Relaxed structures from a DFT study of an O vacancy holding one H in amorphous In-Ga-Zn oxide (In:Ga:Zn = 3:1:2)

They can include metastable forms and reference structures, such as a clean host or a free molecule. Learned potentials proposed many of the starting structures, and made any amorphous part.

A periodic cell (Ga12HIn36O95Zn24, charge +1), relaxed in HSE06:
168
Lattice="12.9662 0 0 0 12.9662 0 0 0 12.9662" pbc="T T T"
Ga 0.688 0.439 0.084
Zn 4.519 6.982 0.062
O 6.874 8.647 0.168
Ga 8.962 11.751 0.206
In 10.544 2.006 0.391
O 8.803 3.032 0.545
Zn 7.345 1.798 0.716
In 12.12 5.395 0.661
Zn 3.965 0.034 0.907
O 0.989 4.478 0.909
O 5.955 5.837 0.913
Zn 8.748 4.84 1.119
O 4.967 11.182 1.065
O 12.641 12.225 1.069
O 2.139 0.526 1.197
In 10.925 9.342 1.289
O 7.654 12.873 1.366
Zn 4.872 4.323 1.488
In 0.775 10.544 1.522
In 3.554 9.7 1.694
O 6.063 2.797 1.752
O 11.776 7.309 1.78
O 4.543 7.957 1.841
O 1.577 8.506 1.814
O 9.765 11.257 1.841
In 6.857 7.618 1.929
O 10.609 4.778 1.972
O 9.157 8.458 2.052
O 10.385 1.325 2.445
Ga 1.708 4.258 2.605
O 8.175 5.954 2.586
O 3.41 4.998 2.659
In 6.054 11.872 2.692
O 4.388 0.493 2.845
In 11.431 12.326 2.825
Zn 0.447 7.39 2.914
O 12.078 10.22 2.922
O 2.354 10.937 2.918
In 10.088 6.807 2.95
O 6.933 9.869 2.974
Zn 8.741 0.373 3.068
Zn 10.205 3.232 3.117
In 2.15 0.576 3.249
O 0.538 5.481 3.407
O 1.497 2.645 3.489
In 5.635 2.01 3.57
In 4.02 6.73 3.625
In 8.951 10.064 3.612
O 6.119 7.035 3.862
O 0.045 0.132 3.996
O 6.976 0.409 4.014
O 8.579 3.392 4.2
In 7.151 5.067 4.16
O 9.752 12.023 4.302
Zn 2.047 9.56 4.355
Zn 12.85 2.063 4.496
O 5.541 3.79 4.568
O 3.816 8.637 4.649
O 10.125 8.617 4.622
O 5.216 11.18 4.623
O 11.483 3.4 4.692
Ga 12.355 5.039 4.749
O 10.741 5.932 4.676
O 0.573 8.268 4.706
In 5.976 9.121 4.712
Zn 11.908 9.497 4.818
O 2.509 0.412 5.299
O 3.639 6.087 5.612
O 7.745 10.376 5.557
O 1.738 10.772 5.846
In 6.742 12.219 5.788
In 9.551 3.919 5.912
O 8.035 5.584 5.947
In 3.621 11.688 5.861
In 0.425 12.409 6.078
O 11.836 10.95 6.174
In 4.332 4.29 6.278
O 0.227 5.629 6.257
In 10.206 7.125 6.268
O 0.056 1.615 6.405
Ga 0.538 7.425 6.403
In 9.979 11.934 6.413
O 6.167 8.05 6.538
O 8.271 0.158 6.788
O 4.227 2.308 6.82
In 4.044 7.859 6.778
In 2.144 1.788 6.918
O 11.893 8.158 6.965
O 5.127 12.585 7.06
Ga 7.073 6.502 7.246
Zn 7.883 9.419 7.23
H 11.007 0.218 7.333
O 10.385 5.201 7.261
O 1.975 7.947 7.419
O 3.881 10.084 7.352
O 8.756 7.743 7.519
O 9.819 2.576 7.623
O 2.06 3.728 7.639
O 5.657 5.179 7.564
Zn 1.947 9.96 7.696
O 1.527 0.056 7.934
Zn 11.74 1.828 7.881
Zn 0.41 4.742 7.987
O 9.576 10.528 8.033
Ga 8.639 1.243 8.197
In 5.284 1.349 8.333
In 11.561 9.79 8.266
O 0.454 10.512 8.648
O 7.154 2.237 8.695
O 6.725 10.101 8.703
Ga 10.335 4.297 8.829
O 12.063 3.601 8.941
O 4.372 7.576 8.858
In 4.878 11.116 8.87
O 7.153 6.635 9.136
O 0.49 6.293 9.203
Zn 2.658 3.48 9.443
Zn 9.093 7.368 9.432
In 2.39 7.108 9.492
O 9.031 0.037 9.588
In 5.247 5.625 9.564
In 0.53 12.303 9.646
O 5.852 12.756 9.603
O 11.91 1.092 9.825
In 8.349 10.909 9.805
O 3.944 2.016 9.871
O 10.45 5.974 9.902
O 3.039 11.486 9.942
In 6.165 8.402 10.006
O 11.346 8.543 9.977
O 3.255 5.241 10.066
O 9.223 3.613 10.186
Ga 12.078 6.872 10.249
Ga 7.542 2.991 10.348
O 11.515 11.456 10.269
O 8.276 8.838 10.454
Ga 10.59 0.032 10.597
O 1.962 8.713 10.7
Zn 3.215 0.294 10.802
In 12.505 2.843 10.928
O 1.466 3.354 10.943
O 6.236 4.206 10.853
O 4.961 9.914 10.984
Ga 3.086 10.097 11.163
O 5.502 6.906 11.307
O 1.358 0.087 11.374
Zn 11.469 9.896 11.388
Zn 6.4 12.937 11.407
Zn 9.776 4.99 11.507
O 6.956 1.827 11.684
In 4.933 2.596 11.693
O 7.581 11.447 11.832
O 12.708 6.64 11.989
Zn 6.829 5.758 12.127
O 4.609 0.54 12.174
O 11.265 4.004 12.209
In 2.245 4.764 12.195
O 9.95 0.195 12.338
Zn 8.597 8.426 12.355
O 8.687 6.191 12.517
O 9.827 9.985 12.522
O 2.694 6.704 12.58
In 1.193 8.109 12.637
Zn 6.065 10.284 12.623
O 12.46 1.767 12.753
O 3.86 3.725 12.913
O 12.601 9.521 12.935
O 2.485 10.191 12.909

A periodic cell (Ga12HIn36O95Zn24, charge +1), relaxed in r2SCAN:
168
Lattice="12.9662 0 0 0 12.9662 0 0 0 12.9662" pbc="T T T"
Ga 0.624 0.445 0.016
Zn 4.558 7.002 0.061
O 6.843 8.62 0.129
Ga 8.962 11.755 0.229
In 10.522 2.082 0.342
O 8.746 3.097 0.4
Zn 7.346 1.804 0.71
In 12.123 5.397 0.65
Zn 3.941 12.958 0.848
O 1 4.485 0.876
O 5.993 5.828 0.899
O 12.523 12.252 1.012
O 2.072 0.291 1.142
Zn 8.687 4.854 1.108
O 4.956 11.183 1.075
In 10.923 9.306 1.218
In 0.867 10.695 1.374
O 7.69 12.89 1.4
Zn 4.907 4.326 1.479
O 6.109 2.815 1.786
O 11.804 7.328 1.78
O 4.566 7.954 1.827
In 3.561 9.701 1.788
O 9.851 11.187 1.809
O 10.582 4.794 1.932
In 6.88 7.635 1.927
O 1.581 8.558 1.868
O 9.142 8.441 1.981
O 10.332 1.405 2.398
Ga 1.739 4.26 2.557
O 3.43 5.012 2.616
O 8.176 5.949 2.597
In 6.066 11.915 2.686
O 4.364 0.512 2.775
O 12.159 10.236 2.826
In 11.379 12.442 2.8
In 10.091 6.821 2.949
Zn 0.475 7.385 2.934
O 6.934 9.881 2.927
O 2.32 11.004 2.948
Zn 8.686 0.544 3.137
Zn 10.212 3.284 3.097
In 2.152 0.504 3.211
O 1.549 2.617 3.377
O 0.568 5.48 3.401
H 12.551 9.634 3.483
In 5.548 2.051 3.599
In 4.005 6.755 3.602
In 8.953 10.09 3.571
O 6.116 7.06 3.871
O 0.019 0.169 4
O 6.934 0.478 4.048
O 8.567 3.359 4.187
In 7.139 5.073 4.172
O 9.711 12.115 4.213
Zn 12.937 2.13 4.448
Zn 1.959 9.62 4.384
O 11.492 3.386 4.649
O 5.478 3.866 4.557
O 10.044 8.537 4.574
O 3.756 8.709 4.587
O 5.235 11.203 4.608
Ga 12.372 5.03 4.745
O 10.751 5.896 4.657
O 0.391 8.405 4.7
In 5.984 9.138 4.702
O 2.54 0.443 5.272
Zn 11.522 9.537 5.446
O 7.748 10.338 5.534
O 3.579 6.155 5.586
In 3.612 11.699 5.831
In 6.811 12.223 5.799
In 9.576 3.824 5.904
O 8.08 5.622 5.947
O 1.627 10.861 5.857
In 0.451 12.6 6.139
O 0.225 5.676 6.245
In 4.251 4.347 6.294
In 10.084 7.003 6.262
In 10.123 11.737 6.33
O 0.263 1.94 6.363
Ga 0.469 7.485 6.389
O 6.14 8.059 6.542
O 4.35 2.306 6.744
O 8.451 0.055 6.759
In 4.004 7.905 6.757
In 2.284 1.879 6.897
O 11.785 8.198 6.979
O 5.159 12.562 7.05
O 10.409 5.126 7.248
Ga 7.05 6.513 7.247
Zn 7.883 9.428 7.243
O 3.828 10.097 7.309
O 11.654 12.832 7.25
O 1.912 8.004 7.399
O 5.65 5.191 7.536
O 9.902 2.494 7.604
O 2.267 3.898 7.582
O 8.731 7.74 7.556
Zn 1.905 10.006 7.695
Zn 11.828 1.79 7.787
Zn 0.478 4.734 7.933
O 1.654 0.193 7.979
O 9.507 10.493 8.115
Ga 8.698 1.175 8.171
In 5.336 1.332 8.315
In 11.449 9.785 8.479
O 0.345 10.609 8.483
O 7.219 2.213 8.646
O 6.682 10.062 8.694
Ga 10.388 4.232 8.826
O 4.341 7.578 8.844
In 4.866 11.117 8.845
O 12.148 3.59 8.902
O 7.139 6.601 9.147
O 0.484 6.282 9.177
Zn 2.678 3.496 9.422
In 2.369 7.13 9.487
Zn 9.053 7.315 9.466
In 0.384 12.417 9.503
O 9.002 0.042 9.623
In 5.235 5.599 9.55
O 5.946 12.717 9.578
O 3.949 2.005 9.816
In 8.274 10.922 9.846
O 11.857 1.118 9.877
O 10.453 5.939 9.881
O 3.034 11.471 9.898
In 6.142 8.389 10.022
O 3.238 5.25 10.105
O 11.361 8.499 10.102
O 9.26 3.558 10.18
Ga 7.57 2.926 10.338
Ga 12.085 6.814 10.268
O 11.464 11.434 10.261
O 8.25 8.81 10.455
Ga 10.552 0.033 10.621
Zn 3.118 0.308 10.713
O 1.921 8.744 10.699
O 6.257 4.166 10.821
In 12.534 2.858 10.913
O 1.529 3.289 10.937
O 4.946 9.91 11.005
Ga 3.074 10.116 11.156
O 1.277 0.051 11.306
O 5.486 6.864 11.3
Zn 11.491 9.931 11.434
Zn 6.338 12.896 11.422
Zn 9.733 4.968 11.498
O 6.937 1.778 11.678
In 4.92 2.578 11.666
O 7.549 11.446 11.883
O 12.765 6.61 11.988
O 4.534 0.51 12.104
Zn 6.834 5.722 12.097
O 11.265 4.029 12.173
In 2.273 4.776 12.171
Zn 8.588 8.4 12.345
O 9.945 0.207 12.368
O 8.684 6.215 12.488
O 9.804 9.988 12.474
O 2.727 6.72 12.607
Zn 6.038 10.269 12.647
In 1.22 8.107 12.669
O 12.485 1.852 12.796
O 3.868 3.702 12.927
O 12.64 9.543 12.932
O 2.515 10.193 12.929

A periodic cell (Ga12HIn36O95Zn24, charge +1), relaxed in HSE06:
168
Lattice="12.9662 0 0 0 12.9662 0 0 0 12.9662" pbc="T T T"
Ga 0.657 0.45 0.026
Zn 4.54 6.996 0.061
O 6.842 8.62 0.161
Ga 8.97 11.75 0.224
In 10.535 2.042 0.352
O 8.782 3.062 0.469
In 12.116 5.389 0.648
Zn 7.348 1.803 0.702
Zn 3.956 0.012 0.868
O 0.995 4.501 0.891
O 5.974 5.83 0.899
O 12.583 12.252 1.042
Zn 8.715 4.855 1.105
O 4.959 11.183 1.089
O 2.101 0.391 1.158
In 10.916 9.299 1.218
In 0.858 10.65 1.376
O 7.691 12.874 1.394
Zn 4.892 4.319 1.474
O 6.086 2.797 1.77
O 11.785 7.321 1.779
O 4.548 7.96 1.837
O 1.567 8.544 1.836
In 3.554 9.701 1.759
O 9.869 11.187 1.797
O 10.592 4.8 1.94
In 6.862 7.613 1.931
O 9.147 8.441 1.983
O 10.361 1.384 2.404
Ga 1.733 4.281 2.573
O 3.428 5.021 2.631
O 8.172 5.948 2.598
In 6.058 11.903 2.7
O 4.377 0.515 2.804
O 12.154 10.219 2.826
In 11.403 12.424 2.805
In 10.082 6.823 2.95
Zn 0.454 7.396 2.928
O 2.319 10.978 2.918
O 6.942 9.894 2.951
Zn 8.706 0.482 3.107
Zn 10.21 3.273 3.097
In 2.153 0.548 3.218
O 1.541 2.64 3.389
O 0.568 5.495 3.419
H 12.548 9.629 3.488
In 5.585 2.041 3.589
In 4.017 6.756 3.612
In 8.954 10.081 3.57
O 6.117 7.063 3.865
O 0.028 0.171 4.005
O 6.945 0.46 4.041
O 8.575 3.377 4.198
In 7.151 5.075 4.178
O 9.723 12.082 4.198
Zn 1.971 9.632 4.388
Zn 12.927 2.134 4.452
O 5.511 3.842 4.559
O 10.023 8.529 4.57
O 3.759 8.693 4.605
O 5.23 11.201 4.613
O 11.488 3.403 4.653
Ga 12.361 5.045 4.747
O 10.749 5.917 4.656
O 0.392 8.42 4.697
In 5.98 9.143 4.707
O 2.548 0.459 5.271
Zn 11.5 9.529 5.445
O 7.728 10.332 5.543
O 3.609 6.142 5.59
O 1.649 10.894 5.848
In 3.627 11.726 5.833
In 6.823 12.217 5.792
In 9.574 3.817 5.908
O 8.062 5.622 5.949
In 0.459 12.615 6.142
O 0.21 5.689 6.248
In 4.28 4.342 6.288
In 10.075 7.002 6.261
In 10.143 11.723 6.327
O 0.265 1.94 6.36
Ga 0.46 7.494 6.381
O 6.12 8.058 6.532
O 8.466 0.026 6.753
O 4.329 2.32 6.761
In 3.995 7.907 6.751
In 2.272 1.89 6.9
O 11.776 8.193 6.975
O 5.182 12.578 7.035
O 10.38 5.123 7.242
Ga 7.031 6.521 7.236
O 11.656 12.84 7.22
Zn 7.896 9.441 7.255
O 3.835 10.119 7.303
O 1.907 8.014 7.384
O 5.647 5.186 7.548
O 8.72 7.735 7.543
O 9.887 2.485 7.592
O 2.251 3.886 7.597
Zn 1.904 10.02 7.674
Zn 11.822 1.788 7.781
Zn 0.476 4.742 7.937
O 1.642 0.212 7.982
Ga 8.699 1.152 8.16
O 9.523 10.479 8.151
In 5.318 1.34 8.309
In 11.469 9.788 8.471
O 0.35 10.627 8.483
O 7.214 2.179 8.636
O 6.689 10.075 8.719
Ga 10.384 4.239 8.821
O 4.327 7.585 8.832
In 4.869 11.116 8.835
O 12.131 3.595 8.906
O 7.113 6.623 9.132
O 0.486 6.294 9.181
Zn 2.681 3.51 9.438
In 5.224 5.615 9.547
In 2.366 7.132 9.477
Zn 9.031 7.308 9.451
In 0.402 12.422 9.518
O 9.006 0.022 9.617
O 5.864 12.74 9.585
O 3.951 2.018 9.822
O 11.865 1.116 9.874
O 10.451 5.949 9.875
In 8.3 10.885 9.866
O 3.049 11.453 9.903
In 6.131 8.392 10.017
O 3.239 5.271 10.1
O 11.386 8.51 10.086
O 9.236 3.577 10.154
Ga 7.553 2.938 10.304
Ga 12.082 6.82 10.265
O 11.49 11.443 10.272
O 8.236 8.79 10.469
Ga 10.559 0.028 10.608
Zn 3.155 0.287 10.725
O 1.935 8.722 10.712
O 6.243 4.169 10.795
In 12.524 2.854 10.912
O 1.495 3.34 10.933
O 4.947 9.893 11.017
Ga 3.079 10.101 11.157
O 1.3 0.055 11.311
O 5.48 6.875 11.293
Zn 11.487 9.928 11.431
Zn 6.361 12.915 11.401
Zn 9.746 4.959 11.482
O 6.943 1.803 11.665
In 4.924 2.578 11.656
O 7.556 11.445 11.871
O 12.736 6.615 11.994
O 4.557 0.526 12.122
Zn 6.813 5.723 12.095
O 11.266 4.015 12.177
In 2.266 4.772 12.184
O 9.951 0.195 12.356
Zn 8.573 8.396 12.36
O 8.671 6.176 12.484
O 9.802 9.977 12.476
O 2.707 6.707 12.616
In 1.204 8.09 12.66
Zn 6.042 10.269 12.652
O 12.477 1.822 12.772
O 3.877 3.713 12.898
O 12.627 9.528 12.936
O 2.511 10.202 12.923
